Relaxed structures from a DFT study of an O vacancy holding one H in amorphous Ga-Zn oxide (Ga:Zn = 5:1)

They can include metastable forms and reference structures, such as a clean host or a free molecule. Learned potentials proposed many of the starting structures, and made any amorphous part.

A periodic cell (Ga60HO101Zn12, charge +1), relaxed in HSE06:
174
Lattice="12.7802 0 0 0 12.7802 0 0 0 12.7802" pbc="T T T"
O 2.867 11.302 0.041
O 9.938 12.479 0.112
Ga 9.217 10.728 0.204
O 0.708 2.723 0.324
Ga 0.521 8.092 0.425
O 0.103 9.902 0.397
O 3.119 1.496 0.458
O 10.892 4.463 0.604
Ga 5.42 8.704 0.637
O 5.689 12.567 0.573
O 2.645 5.067 0.719
Zn 8.462 7.166 0.669
Ga 1.089 11.34 0.716
O 6.87 4.031 0.819
Ga 11.748 2.846 0.897
O 4.6 7.102 0.921
O 9.551 9.082 0.902
Ga 3.901 12.668 0.928
O 8.5 1.593 1.132
Ga 5.801 5.556 1.21
O 2.08 7.993 1.353
Zn 2.273 3.309 1.457
O 12.039 7.264 1.509
O 8.186 11.643 1.818
Ga 3.195 6.356 1.896
Ga 9.598 0.262 2.005
Ga 7.596 2.905 2.029
O 11.166 1.501 2.06
Ga 10.54 8.232 2.125
O 1.069 12.464 2.148
Ga 6.631 12.704 2.148
Ga 11.402 5.548 2.208
O 7.108 6.511 2.225
O 9.713 6.515 2.268
O 5.408 9.426 2.31
O 12.36 3.935 2.487
O 10.863 11.685 2.537
O 4.595 5.202 2.638
O 3.832 12.277 2.688
O 6.353 1.684 2.754
Ga 12.236 0.092 2.913
O 8.766 3.92 3.029
Ga 1.857 8.464 3.129
O 2.145 2.52 3.328
Ga 8.329 5.7 3.438
Zn 6.293 7.981 3.39
Ga 4.435 10.602 3.355
O 2.295 6.67 3.486
Zn 2.336 0.387 3.597
O 2.696 9.974 3.647
Zn 7.875 10.64 3.6
O 9.083 0.968 3.716
O 6.258 11.748 3.71
Zn 10.029 2.653 3.778
O 10.591 8.938 3.824
Ga 0.265 3.017 3.911
O 7.892 8.818 4.01
O 11.662 6.071 4.105
O 0.388 8.875 4.086
Ga 10.778 10.785 4.168
O 12.718 1.252 4.258
Ga 5.123 5.261 4.428
Ga 5.676 1.838 4.473
O 4.687 3.35 4.56
O 5.097 7.171 4.673
O 12.337 11.561 4.68
O 6.918 5.045 4.771
Ga 11.953 7.765 4.827
Ga 2.876 3.29 4.947
O 1.11 4.265 5.04
O 9.235 11.242 5.01
O 11.213 3.425 5.076
O 8.975 6.482 5.088
O 4.917 10.11 5.146
Zn 1.259 10.437 5.081
O 4.58 0.518 5.182
Ga 2.124 6.255 5.239
Ga 9.052 8.348 5.345
Ga 8.616 0.35 5.392
O 1.858 12.421 5.449
O 7.159 1.838 5.566
Ga 12.188 5.053 5.622
Ga 5.582 11.785 5.672
O 3.473 5.09 5.817
Ga 4.413 8.432 5.838
Ga 0.019 0.209 5.895
O 0.462 6.689 5.995
O 2.652 7.915 5.967
O 10.781 8.248 6.221
Ga 7.926 5.541 6.269
O 2.731 2.164 6.376
O 7.273 12.115 6.355
O 9.944 1.025 6.496
Ga 3.205 0.334 6.578
O 12.678 1.857 6.836
Ga 10.997 2.741 6.855
O 8.214 9.05 6.9
O 0.729 9.749 6.938
Ga 7.039 2.817 7.084
O 8.466 4.027 7.15
Ga 1.259 8.017 7.294
O 4.487 11.915 7.297
O 11.723 4.529 7.351
Ga 8.07 10.84 7.375
O 11.919 12.158 7.381
O 5.022 8.392 7.533
O 5.622 3.973 7.565
Ga 3.844 4.583 7.611
O 7.208 6.56 7.636
Ga 1.396 2.244 7.813
Ga 10.989 8.009 8.039
O 2.061 0.482 8.129
Ga 6.813 8.402 8.094
Ga 10.436 0.267 8.207
Ga 12.558 10.672 8.191
O 2.333 3.831 8.304
O 12.649 7.308 8.458
O 10.324 2.286 8.583
O 6.715 10.304 8.553
O 9.259 11.579 8.59
O 7.446 1.99 8.651
Ga 6.198 5.451 8.733
O 2.348 7.809 8.747
O 4.429 5.902 8.778
O 10.191 6.546 8.789
Ga 5.101 11.119 8.826
O 11.146 9.627 8.903
Ga 11.74 5.481 8.983
Zn 8.773 3.516 9.173
Ga 4.168 7.833 9.245
O 0.392 2.643 9.528
O 3.996 9.815 9.654
O 6.061 7.871 9.826
O 0.691 11.05 9.779
Ga 1.867 12.476 9.752
O 11.281 0.423 9.934
O 8.546 8.679 9.859
Ga 9.575 10.247 9.924
Ga 6.616 1.203 10.032
Ga 1.57 3.961 10.015
O 7.401 4.912 9.975
Ga 11.434 2.383 10.108
O 0.543 5.454 10.082
Zn 8.777 6.702 10.074
O 5.558 12.433 10.107
O 10.807 4.264 10.226
Ga 1.394 7.114 10.16
H 3.26 11.876 10.37
O 2.265 1.185 10.768
O 5.729 2.507 11.017
O 3.098 6.991 10.992
Ga 7.032 8.945 11.042
O 7.926 0.569 11.148
O 2.989 3.908 11.099
Zn 12.482 9.828 11.079
Ga 3.746 10.57 11.305
O 10.733 10.679 11.329
Zn 3.894 2.212 11.382
O 0.366 8.035 11.373
O 8.582 3.319 11.535
O 8.024 10.548 11.54
Ga 6.734 3.989 11.631
Ga 11.292 12.524 11.624
Zn 6.644 11.91 11.774
Ga 9.929 4.637 11.851
Ga 3.592 5.485 11.884
O 9.136 6.248 11.888
O 10.937 1.978 11.963
O 5.288 9.95 12.036
O 5.395 5.23 12.107
Ga 9.032 1.582 12.155
O 0.271 12.578 12.295
Ga 1.413 1.266 12.359
O 6.989 8.111 12.668

A periodic cell (Ga60HO101Zn12, charge +1), relaxed in r2SCAN:
174
Lattice="12.7802 0 0 0 12.7802 0 0 0 12.7802" pbc="T T T"
O 9.86 12.386 0.07
O 0.04 9.974 0.237
Ga 9.053 10.653 0.188
O 0.665 2.477 0.383
O 10.913 4.529 0.536
Ga 0.383 8.18 0.476
Ga 4.888 8.522 0.548
Ga 1.093 11.418 0.522
O 5.667 12.351 0.464
O 3.489 1.634 0.631
Zn 8.123 7.305 0.641
Ga 3.845 12.644 0.833
Ga 11.705 2.847 0.853
O 6.661 3.971 0.885
O 9.37 8.979 0.871
O 2.423 4.868 1.019
O 4.334 6.846 0.989
O 8.267 1.39 1.135
Ga 5.628 5.463 1.334
Zn 2.301 2.935 1.448
O 1.916 7.885 1.441
O 11.916 7.295 1.526
O 8.187 11.527 1.786
Ga 9.54 0.163 2.01
O 11.031 1.472 1.991
Ga 7.501 2.832 2.021
Ga 6.605 12.675 2.032
Ga 3.019 6.199 2.147
Ga 10.361 8.143 2.134
O 1.047 12.374 2.117
Ga 11.372 5.529 2.194
O 7.009 6.492 2.181
O 5.148 9.257 2.21
O 9.637 6.414 2.292
O 12.253 3.833 2.473
O 10.863 11.652 2.621
O 3.911 12.263 2.631
Ga 12.214 0.131 2.717
O 6.279 1.623 2.772
O 4.516 5.198 2.857
O 8.711 3.846 2.97
Ga 1.883 8.563 3.139
Ga 4.444 10.588 3.273
O 2.127 2.33 3.382
Ga 8.274 5.644 3.416
Zn 6.228 8.003 3.362
Zn 2.375 0.277 3.511
Zn 10.094 2.634 3.649
Zn 7.945 10.583 3.569
O 6.324 11.67 3.593
O 9.037 0.956 3.7
O 2.712 10.053 3.72
O 2.453 6.877 3.77
O 7.944 8.731 3.847
O 10.626 8.847 3.835
Ga 0.257 2.904 3.869
O 11.76 6.023 4.04
O 12.549 1.154 4.205
O 0.459 8.911 4.19
Ga 10.925 10.699 4.227
Ga 5.647 1.865 4.48
Ga 5.098 5.281 4.621
O 4.672 3.368 4.657
O 6.926 5.029 4.804
Ga 12.137 7.66 4.837
Ga 2.85 3.248 4.944
O 5.271 7.196 4.901
O 12.415 11.404 4.908
O 11.257 3.399 5.005
O 1.135 4.081 5.006
O 5.085 10.053 5.006
O 9.012 6.454 5.053
O 9.343 11.008 5.085
O 4.691 0.451 5.159
Ga 9.223 8.3 5.167
Zn 1.38 10.467 5.172
Ga 8.52 0.686 5.425
O 1.945 12.507 5.421
Ga 12.331 5.008 5.548
Ga 5.737 11.728 5.529
O 7.139 2.02 5.598
Ga 2.283 6.537 5.566
Ga 0.089 0.206 5.834
O 3.447 5.131 5.952
O 0.523 6.588 6.034
Ga 4.764 8.551 6.037
O 11.034 8.127 6.249
O 7.4 12.176 6.233
Ga 7.891 5.675 6.282
O 10.029 1.058 6.41
O 3.014 2.141 6.423
O 3.016 8.011 6.457
Ga 3.375 0.218 6.552
O 8.468 9.021 6.715
O 0.128 1.921 6.765
Ga 11.138 2.7 6.753
Ga 8.588 10.878 6.886
Ga 7.01 3.038 7.112
O 1.225 10.113 7.145
O 8.482 4.204 7.193
O 4.63 11.691 7.172
O 11.703 4.504 7.279
O 12.124 12.368 7.466
O 5.6 4.105 7.64
O 5.538 9.092 7.621
Ga 1.676 2.063 7.705
Ga 3.812 4.547 7.73
O 7.151 6.682 7.66
Ga 2.078 8.693 7.895
Ga 11.678 7.998 7.955
Ga 7.272 8.527 8.051
Ga 10.545 0.342 8.171
O 2.395 0.399 8.229
Ga 12.716 10.86 8.251
O 9.639 11.5 8.306
O 2.272 3.679 8.438
O 10.579 2.275 8.485
O 7.407 10.57 8.527
Ga 5.584 10.906 8.546
O 7.639 2.144 8.6
O 0.714 7.584 8.561
O 4.229 5.968 8.851
O 11.565 9.553 8.87
Ga 11.481 5.127 8.971
Ga 6.097 5.826 8.975
O 10.703 6.777 8.975
H 4.661 0.411 9.181
Zn 8.64 3.795 9.174
O 5.53 0.065 9.431
O 3.086 8.866 9.396
O 8.335 8.615 9.745
Ga 9.027 10.503 9.822
Ga 2.29 12.123 9.841
Ga 6.69 1.447 9.939
O 0.622 11.216 9.93
O 0.254 5.225 10.004
O 5.881 7.536 10.002
O 10.889 0.421 10.066
Ga 1.447 3.842 10.095
O 7.189 4.855 10.056
Ga 11.184 2.297 10.242
O 0.276 2.393 10.244
O 10.375 4.207 10.184
Ga 4.03 7.483 10.202
Ga 0.987 6.914 10.273
Zn 9.376 7.104 10.313
O 5.504 10.408 10.412
Zn 12.292 9.684 10.839
Ga 3.557 10.311 10.802
O 2.47 0.854 10.924
Ga 6.732 8.942 10.947
O 7.803 0.507 11.05
O 5.63 2.514 10.971
O 2.63 6.491 11.01
O 10.468 10.504 11.138
O 2.747 3.681 11.302
O 0.039 7.885 11.454
O 7.911 10.518 11.473
Ga 11.184 12.199 11.543
Zn 3.882 2.087 11.575
Zn 6.479 11.878 11.574
O 8.365 3.279 11.742
Ga 6.543 3.996 11.664
Ga 0.947 1.386 11.751
O 3.936 8.796 11.794
Ga 9.674 4.6 11.983
O 9.01 6.308 11.955
O 10.706 2.122 12.059
O 5.143 5.162 12.147
Ga 8.907 1.472 12.179
Ga 3.305 5.2 12.189
O 0.036 12.626 12.266
O 6.631 8.354 12.673
O 2.849 11.331 12.771

A periodic cell (Ga60HO101Zn12, charge +1), relaxed in HSE06:
174
Lattice="12.7802 0 0 0 12.7802 0 0 0 12.7802" pbc="T T T"
O 9.857 12.37 0.085
O 0.052 9.965 0.229
Ga 9.038 10.656 0.209
O 0.654 2.464 0.382
O 10.912 4.52 0.535
Ga 0.375 8.172 0.467
Ga 4.895 8.523 0.545
Ga 1.084 11.42 0.516
O 5.665 12.351 0.477
O 3.49 1.627 0.628
Zn 8.123 7.312 0.628
Ga 3.841 12.64 0.837
Ga 11.7 2.841 0.853
O 6.644 3.964 0.896
O 9.367 8.986 0.888
O 2.434 4.869 1.017
O 4.339 6.857 1
O 8.289 1.412 1.143
Ga 5.622 5.463 1.342
Zn 2.297 2.929 1.437
O 1.894 7.865 1.445
O 11.906 7.288 1.515
O 8.178 11.543 1.796
Ga 9.533 0.171 2.018
O 11.032 1.468 1.995
Ga 7.495 2.832 2.025
Ga 3.019 6.202 2.141
Ga 10.359 8.131 2.136
O 1.026 12.369 2.111
Ga 6.583 12.66 2.054
Ga 11.373 5.525 2.193
O 7.014 6.488 2.175
O 5.148 9.263 2.204
O 9.642 6.405 2.3
O 12.242 3.827 2.475
O 10.851 11.657 2.634
O 3.906 12.252 2.633
Ga 12.203 0.124 2.727
O 6.295 1.611 2.79
O 4.515 5.21 2.859
O 8.693 3.847 2.985
Ga 1.868 8.547 3.137
Ga 4.428 10.575 3.275
O 2.12 2.327 3.374
Ga 8.27 5.646 3.419
Zn 6.228 8.004 3.357
Zn 2.359 0.269 3.5
Zn 10.089 2.64 3.649
Zn 7.956 10.591 3.583
O 6.314 11.651 3.6
O 9.041 0.955 3.717
O 2.697 10.037 3.701
O 2.454 6.872 3.767
O 10.628 8.835 3.83
Ga 0.254 2.898 3.864
O 7.936 8.737 3.854
O 11.763 6.01 4.043
O 12.56 1.148 4.205
O 0.453 8.889 4.194
Ga 10.937 10.683 4.223
Ga 5.646 1.872 4.489
O 4.664 3.371 4.636
Ga 5.091 5.289 4.621
O 6.915 5.044 4.812
Ga 12.135 7.64 4.843
Ga 2.849 3.236 4.929
O 5.266 7.203 4.9
O 12.425 11.403 4.889
O 11.269 3.385 5.009
O 1.139 4.065 5.001
O 5.05 10.066 5.015
O 8.993 6.465 5.054
O 9.363 10.957 5.092
O 4.704 0.453 5.162
Ga 9.219 8.31 5.163
Zn 1.378 10.454 5.165
Ga 8.513 0.712 5.44
O 1.954 12.499 5.421
Ga 12.341 4.994 5.545
Ga 5.741 11.728 5.525
O 7.126 2.024 5.623
Ga 2.291 6.538 5.562
Ga 0.102 0.195 5.828
O 3.45 5.134 5.953
O 0.533 6.57 6.026
Ga 4.765 8.555 6.037
O 7.42 12.16 6.204
Ga 7.878 5.688 6.285
O 11.041 8.113 6.251
O 10.024 1.06 6.421
O 3.021 2.133 6.404
Ga 3.385 0.212 6.544
O 3.023 8.004 6.462
O 8.48 9.019 6.723
O 0.143 1.901 6.769
Ga 11.162 2.686 6.754
Ga 8.605 10.874 6.884
Ga 7.003 3.053 7.128
O 1.235 10.104 7.141
O 8.461 4.226 7.207
O 4.655 11.708 7.176
O 11.707 4.495 7.274
O 12.122 12.351 7.45
O 5.588 4.106 7.645
O 5.552 9.103 7.61
Ga 1.698 2.058 7.687
Ga 3.811 4.558 7.731
O 7.142 6.691 7.665
Ga 2.084 8.689 7.895
Ga 11.69 7.994 7.952
Ga 7.278 8.534 8.047
Ga 10.557 0.334 8.17
O 2.416 0.404 8.222
Ga 12.732 10.857 8.243
O 9.637 11.502 8.31
O 2.283 3.664 8.436
O 10.607 2.262 8.48
O 7.417 10.573 8.523
Ga 5.6 10.911 8.542
O 7.628 2.169 8.618
O 0.725 7.581 8.559
O 4.225 5.971 8.855
O 11.588 9.549 8.858
Ga 11.482 5.118 8.963
Ga 6.088 5.841 8.98
O 10.723 6.774 8.975
H 4.678 0.408 9.163
Zn 8.614 3.825 9.188
O 5.541 0.074 9.431
O 3.094 8.87 9.39
O 8.329 8.624 9.749
Ga 9.026 10.508 9.825
Ga 2.298 12.134 9.838
Ga 6.686 1.458 9.948
O 0.646 11.212 9.91
O 0.262 5.219 9.983
O 5.871 7.544 10.004
O 10.886 0.419 10.067
Ga 1.444 3.831 10.084
O 7.161 4.867 10.07
Ga 11.178 2.292 10.24
O 10.371 4.205 10.176
Ga 4.026 7.491 10.204
O 0.263 2.401 10.261
Ga 0.985 6.905 10.268
Zn 9.403 7.134 10.313
O 5.516 10.414 10.404
Zn 12.302 9.693 10.832
Ga 3.57 10.311 10.786
O 2.454 0.867 10.913
Ga 6.727 8.95 10.939
O 5.626 2.517 10.982
O 2.629 6.499 11.011
O 7.797 0.532 11.068
O 10.474 10.51 11.12
O 2.738 3.692 11.295
O 0.045 7.882 11.445
O 7.918 10.526 11.479
Ga 11.161 12.204 11.549
Zn 3.868 2.095 11.575
Zn 6.489 11.887 11.587
Ga 0.931 1.378 11.747
Ga 6.529 4 11.675
O 8.359 3.306 11.752
O 3.949 8.808 11.79
O 9.034 6.32 11.948
Ga 9.682 4.611 11.978
O 10.693 2.121 12.055
Ga 8.894 1.503 12.187
Ga 3.297 5.201 12.184
O 5.132 5.159 12.17
O 0.026 12.616 12.249
O 6.631 8.364 12.662
O 2.835 11.351 12.77
